Relaxed point defects in HgSiCu2Te4 (I-42m)

Each is one defect in a periodic cell, named by the atoms that it adds and removes. Nearby atoms may have rearranged, and its site needn't be the most stable one. Unless it was free, the lattice is the bulk crystal's, which may come from another functional.

Cu in place of one Hg atom (Cu25Hg11Si12Te48, charge -1), relaxed in r2SCAN:
96
Lattice="-9.2266 -9.2266 -5.9223 9.2266 -9.2266 -5.9223 6.151 -6.151 11.8445" pbc="T T T"
Te -1.541 -16.906 -10.364
Cu -0.016 -15.417 -8.929
Te 1.418 -17.039 -7.518
Te -1.403 -13.74 -7.53
Te 4.791 -13.681 -7.53
Si 0.001 -18.441 -5.925
Hg 3.114 -15.349 -5.937
Si -0.004 -12.316 -5.932
Si 6.208 -12.241 -5.941
Hg -3.129 -9.23 -5.915
Hg 3.112 -9.22 -5.911
Te 1.419 -19.847 -4.319
Te -1.412 -17.029 -4.329
Te 4.765 -17.034 -4.322
Te 1.413 -13.715 -4.324
Te 7.56 -13.683 -4.309
Te -1.418 -10.903 -4.336
Te 4.759 -10.896 -4.311
Te -4.771 -7.556 -4.312
Te 1.414 -7.549 -4.321
Cu 3.12 -18.455 -2.963
Cu -3.082 -12.31 -2.963
Cu 3.089 -12.315 -2.965
Cu 9.261 -12.246 -3.006
Cu -6.195 -9.259 -3.006
Cu 0.004 -9.239 -2.985
Cu 6.183 -9.185 -3.008
Cu -3.066 -6.158 -2.994
Cu 3.112 -6.139 -2.968
Cu 0.018 -15.386 -2.95
Cu 6.173 -15.364 -2.943
Te 4.505 -20.151 -1.607
Te 1.677 -16.806 -1.594
Te 7.829 -16.801 -1.6
Te -1.669 -13.98 -1.608
Te 4.485 -13.976 -1.581
Te -4.504 -10.632 -1.623
Te 1.67 -10.645 -1.606
Te 7.82 -10.622 -1.607
Te -1.66 -7.828 -1.604
Te 4.503 -7.823 -1.608
Te 1.671 -4.483 -1.611
Cu 6.137 -24.581 0.013
Hg 6.15 -18.483 0.018
Si 3.065 -15.382 0.013
Si 9.235 -15.38 -0.002
Hg -0.009 -12.3 0.014
Hg 6.166 -12.292 0.013
Si -3.084 -9.236 -0.013
Si 3.072 -9.219 -0.013
Hg -0.014 -6.117 0.007
Hg 6.101 -6.104 0.034
Si 3.005 -3.021 0.017
Te 1.53 -1.531 1.467
Te 1.722 -20.146 1.605
Te 7.826 -20.13 1.62
Te 4.489 -16.783 1.612
Te 10.661 -16.767 1.615
Te -4.473 -13.977 1.593
Te 1.641 -13.984 1.619
Te 7.825 -13.975 1.609
Te -1.695 -10.66 1.604
Te 4.466 -10.64 1.599
Te 1.665 -7.81 1.594
Te 4.429 -4.449 1.614
Cu 9.245 -12.301 2.949
Cu -0.005 -9.245 2.914
Cu 6.165 -9.24 2.928
Cu 3.088 -18.449 2.99
Cu 9.25 -18.445 2.965
Cu -0.051 -15.359 2.999
Cu 6.146 -15.359 2.983
Cu 12.37 -15.401 2.997
Cu -3.032 -12.373 3.005
Cu 3.052 -12.3 2.956
Cu 3.07 -6.146 2.991
Te 1.384 -17.055 4.315
Te 7.562 -17.044 4.328
Te 4.725 -13.704 4.337
Te 10.918 -13.715 4.312
Te 1.353 -10.93 4.309
Te 7.568 -10.898 4.317
Te 4.74 -7.583 4.313
Te 1.391 -4.721 4.311
Te -1.538 -13.854 4.457
Si -0.069 -12.357 5.9
Si 12.361 -12.36 5.936
Si 6.147 -12.291 5.923
Hg 3.021 -9.257 5.906
Si 6.15 -6.17 5.913
Hg 3.078 -3.081 5.924
Hg 9.251 -9.26 5.964
Te 4.744 -10.87 7.526
Te 7.553 -7.574 7.527
Cu 6.115 -9.202 8.937
Te 4.618 -7.688 10.38
